Relaxed crystal structures

Pd4InPbBi2 (Cm), relaxed in r2SCAN:
{"group": "Cm", "cell": {"a": 7.263, "b": 8.549, "c": 5.591, "beta": 108.25}, "sites": [["Pd", "2a", 0, 0, 0], ["Pd", "2a", 0.3983, 0, 0.9676], ["Pd", "4b", 0.0491, 0.2602, 0.3376], ["In", "2a", 0.3172, 0, 0.4406], ["Pb", "2a", 0.8414, 0, 0.4529], ["Bi", "4b", 0.1758, 0.2799, 0.8812]]}

PdInPb (F-43m), relaxed in r2SCAN:
{"group": "F-43m", "cell": {"a": 6.574}, "sites": [["Pd", "4a", 0, 0, 0], ["In", "4c", 0.25, 0.25, 0.25], ["Pb", "4d", 0.75, 0.75, 0.75]]}

PdPb (Pm-3m), relaxed in PBEsol:
{"group": "Pm-3m", "cell": {"a": 3.417}, "sites": [["Pd", "1a", 0, 0, 0], ["Pb", "1b", 0.5, 0.5, 0.5]]}

PdIn4 (Im-3m), relaxed in r2SCAN:
{"group": "Im-3m", "cell": {"a": 6.304}, "sites": [["Pd", "2a", 0, 0, 0], ["In", "8c", 0.25, 0.25, 0.25]]}

PdIn3 (P4/mmm), relaxed in r2SCAN:
{"group": "P4/mmm", "cell": {"a": 3.18, "c": 8.684}, "sites": [["Pd", "1a", 0, 0, 0], ["In", "2h", 0.5, 0.5, 0.2006], ["In", "1b", 0, 0, 0.5]]}
